Relaxed structures: C2/m Hf2Te(001) on C2/c SrGa4O7(110)

3 cells of Hf2Te(001) on 2 of SrGa4O7(110), with [1-10] along [1-10]; the film is strained by +5.0% and +1.8% in the plane and −1.7% along its normal. The learned potential PET-MAD placed the film on the substrate, for up to three pairs of terminations. DFT then relaxed up to 6 Å on each side of the interface, with the rest of the substrate held and the rest of the film rigid, and the same atoms of each slab alone.

The interface (48 Ga, 48 Hf, 84 O, 12 Sr and 24 Te atoms), relaxed in r2SCAN+rVV10:
216
Lattice="-1.8224 7.9492 0 -11.4108 0 0 0 0 56" pbc="T T F"
O -8.216 6.52 7.468
O -2.511 6.52 7.468
O -8.882 2.22 8.026
O -3.177 2.22 8.026
Ga -12.447 5.745 8.025
Ga -6.741 5.745 8.025
Sr -10.846 1.06 8.312
Sr -5.141 1.06 8.312
O -11.157 6.934 8.256
O -5.452 6.934 8.256
O -6.655 4.141 8.819
O -0.949 4.141 8.819
Ga -9.464 6.577 8.832
Ga -3.759 6.577 8.832
Ga -8.395 3.324 9.281
Ga -2.69 3.324 9.281
O -9.525 4.855 9.623
O -3.82 4.855 9.623
O -8.671 7.88 9.828
O -2.966 7.88 9.828
Ga -11.135 4.125 10.28
Ga -5.429 4.125 10.28
O -10.811 2.353 10.463
O -5.106 2.353 10.463
O -7.939 2.747 10.977
O -2.234 2.747 10.977
Ga -7.528 0.978 11.128
Ga -1.823 0.978 11.128
O -11.817 5.146 11.585
O -6.112 5.146 11.585
O -9.183 0.22 11.651
O -3.478 0.22 11.651
Ga -10.378 1.594 12.061
Ga -4.673 1.594 12.061
Ga -11.108 6.524 12.521
Ga -5.402 6.524 12.521
O -6.338 0.902 12.589
O -0.633 0.902 12.589
Sr -7.924 4.218 13.04
Sr -2.218 4.218 13.04
O -9.448 6.194 13.219
O -3.742 6.194 13.219
O -9.732 2.572 13.423
O -4.027 2.572 13.423
Ga -8.255 7.468 13.848
Ga -2.55 7.468 13.848
O -12.3 6.7 13.93
O -6.595 6.7 13.93
Ga -10.445 2.971 15.048
Ga -4.74 2.971 15.048
O -12.105 3.738 14.965
O -6.4 3.738 14.965
O -8.968 7.866 15.473
O -3.262 7.866 15.473
O -9.252 4.244 15.677
O -3.547 4.244 15.677
Sr -10.776 6.221 15.856
Sr -5.071 6.221 15.856
O -10.54 1.587 16.306
O -4.834 1.587 16.306
Ga -7.592 3.914 16.375
Ga -1.887 3.914 16.375
Ga -6.5 0.877 16.852
Ga -0.794 0.877 16.852
O -7.687 2.271 17.268
O -1.982 2.271 17.268
O -12.585 5.318 17.285
O -6.88 5.318 17.285
Ga -9.352 1.523 17.76
Ga -3.647 1.523 17.76
O -10.776 7.697 17.933
O -5.071 7.697 17.933
O -6.101 0.131 18.472
O -0.396 0.131 18.472
Ga -7.526 6.306 18.645
Ga -1.82 6.306 18.645
O -9.998 2.51 19.12
O -4.293 2.51 19.12
O -9.191 5.557 19.136
O -3.485 5.557 19.136
Ga -10.378 6.951 19.552
Ga -4.673 6.951 19.552
Ga -9.286 3.914 20.03
Ga -3.58 3.914 20.03
O -12.043 6.241 20.098
O -6.338 6.241 20.098
Sr -6.101 1.608 20.548
Sr -0.396 1.608 20.548
O -7.625 3.584 20.728
O -1.92 3.584 20.728
O -9.732 7.912 20.932
O -4.027 7.912 20.932
O -10.478 4.09 21.439
O -4.773 4.09 21.439
Ga -12.138 4.858 21.357
Ga -6.433 4.858 21.357
O -10.283 1.129 22.474
O -4.577 1.129 22.474
Ga -8.623 0.361 22.556
Ga -2.917 0.361 22.556
O -7.145 5.256 22.982
O -1.44 5.256 22.982
O -7.43 1.635 23.185
O -1.725 1.635 23.185
Sr -8.954 3.611 23.365
Sr -3.249 3.611 23.365
Ga -11.484 1.304 23.874
Ga -5.777 1.308 23.876
O -10.61 6.982 23.874
O -4.877 7.052 23.953
Ga -12.288 6.243 24.369
Ga -6.549 6.255 24.355
O -5.021 2.726 24.714
O -10.816 2.763 24.705
O -7.771 7.617 24.768
O -2.034 7.653 24.852
Ga -9.41 6.809 25.295
O -8.896 5.071 25.384
Ga -3.712 6.938 25.428
O -3.211 5.18 25.517
O -6.112 5.474 25.939
Ga -5.75 3.679 26.047
O -11.832 5.467 25.955
Ga -11.531 3.663 26.082
O -7.38 2.736 26.278
O -1.759 2.848 26.533
O -9.959 7.654 26.804
Ga -8.604 4.056 26.859
O -4.228 7.764 26.989
Ga -2.937 4.223 27.053
Ga -7.237 1.176 27.381
O -10.286 3.581 27.437
O -4.632 3.661 27.516
Ga -1.78 1.379 27.741
O -5.517 0.88 27.931
Sr -12.069 6.936 27.951
Sr -6.206 6.687 28.096
O -11.451 1.091 28.238
O -7.703 4.65 28.358
O -2.143 4.88 28.587
O -8.329 1.846 28.726
Ga -5.044 2.421 28.988
Ga -10.647 2.591 29.048
O -2.865 2.185 29.093
Hf -7.699 3.321 29.79
Hf -2.257 3.773 30.228
Te -4.56 5.566 31.151
Te -8.434 5.837 31.325
Te -12.158 6.106 31.315
Hf -10.49 3.705 31.466
Te -4.623 1.467 32.045
Te -0.895 1.493 31.985
Te -8.468 1.569 32.071
Hf -6.47 6.598 33.332
Hf -2.783 6.606 33.314
Hf -10.306 6.672 33.391
Hf -12.31 4.115 33.771
Hf -8.433 4.113 33.832
Hf -4.6 4.077 33.77
Hf -10.408 1.51 34.194
Hf -6.543 1.497 34.196
Hf -2.734 1.461 34.194
Hf -12.232 6.653 35.679
Hf -8.428 6.653 35.679
Hf -4.625 6.653 35.679
Hf -10.344 4.071 36.075
Hf -6.541 4.071 36.075
Hf -2.737 4.071 36.075
Hf -8.459 1.52 36.528
Hf -4.655 1.52 36.528
Hf -0.852 1.52 36.528
Te -10.332 6.677 37.908
Te -6.528 6.677 37.908
Te -2.724 6.677 37.908
Te -10.355 2.264 38.6
Te -6.552 2.264 38.6
Te -2.748 2.264 38.6
Hf -12.248 4.499 38.569
Hf -8.444 4.499 38.569
Hf -4.64 4.499 38.569
Te -12.237 5.813 41.139
Te -8.434 5.813 41.139
Te -4.63 5.813 41.139
Hf -10.345 3.578 41.169
Hf -6.542 3.578 41.169
Hf -2.738 3.578 41.169
Te -8.458 1.399 41.831
Te -4.654 1.399 41.831
Te -0.851 1.399 41.831
Hf -10.331 6.558 43.211
Hf -6.528 6.558 43.211
Hf -2.724 6.558 43.211
Hf -12.248 4.007 43.663
Hf -8.444 4.007 43.663
Hf -4.641 4.007 43.663
Hf -10.362 1.428 44.06
Hf -6.558 1.428 44.06
Hf -2.755 1.428 44.06
Hf -12.234 6.764 45.563
Hf -8.43 6.764 45.563
Hf -4.626 6.764 45.563
Hf -10.345 4.222 45.893
Hf -6.542 4.222 45.893
Hf -2.738 4.222 45.893
Hf -8.457 1.619 46.408
Hf -4.653 1.619 46.408
Hf -0.85 1.619 46.408
Te -10.333 6.829 47.858
Te -6.529 6.829 47.858
Te -2.726 6.829 47.858
Hf -12.248 4.631 48.11
Hf -8.444 4.631 48.11
Hf -4.64 4.631 48.11
Te -10.35 2.502 48.522
Te -6.547 2.502 48.522
Te -2.743 2.502 48.522

The strained slab of C2/m Hf2Te(001) alone (48 Hf and 24 Te atoms), relaxed in r2SCAN+rVV10:
72
Lattice="-1.8224 7.9492 0 -11.4108 0 0 0 0 30.72" pbc="T T F"
Te -12.317 5.702 6.721
Te -8.513 5.702 6.721
Te -4.71 5.702 6.721
Hf -10.421 3.551 7.132
Hf -6.618 3.551 7.132
Hf -2.814 3.551 7.132
Te -8.532 1.341 7.395
Te -4.729 1.341 7.395
Te -0.925 1.341 7.395
Hf -10.407 6.547 8.827
Hf -6.604 6.547 8.827
Hf -2.8 6.547 8.827
Hf -8.515 3.949 9.336
Hf -4.711 3.949 9.336
Hf -0.907 3.949 9.336
Hf -10.437 1.444 9.653
Hf -6.633 1.444 9.653
Hf -2.829 1.444 9.653
Hf -12.307 6.732 11.168
Hf -8.503 6.732 11.168
Hf -4.7 6.732 11.168
Hf -10.419 4.15 11.563
Hf -6.616 4.15 11.563
Hf -2.812 4.15 11.563
Hf -8.534 1.598 12.017
Hf -4.73 1.598 12.017
Hf -0.927 1.598 12.017
Te -10.407 6.756 13.397
Te -6.603 6.756 13.397
Te -2.8 6.756 13.397
Te -10.431 2.343 14.088
Te -6.627 2.343 14.088
Te -2.823 2.343 14.088
Hf -12.323 4.578 14.058
Hf -8.519 4.578 14.058
Hf -4.715 4.578 14.058
Te -12.313 5.891 16.628
Te -8.509 5.891 16.628
Te -4.705 5.891 16.628
Hf -10.42 3.657 16.658
Hf -6.617 3.657 16.658
Hf -2.813 3.657 16.658
Te -8.533 1.478 17.32
Te -4.729 1.478 17.32
Te -0.926 1.478 17.32
Hf -10.406 6.637 18.7
Hf -6.603 6.637 18.7
Hf -2.799 6.637 18.7
Hf -12.323 4.085 19.152
Hf -8.519 4.085 19.152
Hf -4.716 4.085 19.152
Hf -10.437 1.506 19.549
Hf -6.633 1.506 19.549
Hf -2.83 1.506 19.549
Hf -12.309 6.843 21.052
Hf -8.505 6.843 21.052
Hf -4.702 6.843 21.052
Hf -10.421 4.301 21.382
Hf -6.617 4.301 21.382
Hf -2.813 4.301 21.382
Hf -8.532 1.698 21.897
Hf -4.729 1.698 21.897
Hf -0.925 1.698 21.897
Te -10.408 6.908 23.347
Te -6.605 6.908 23.347
Te -2.801 6.908 23.347
Hf -12.323 4.71 23.599
Hf -8.519 4.71 23.599
Hf -4.716 4.71 23.599
Te -10.426 2.581 24.011
Te -6.622 2.581 24.011
Te -2.818 2.581 24.011
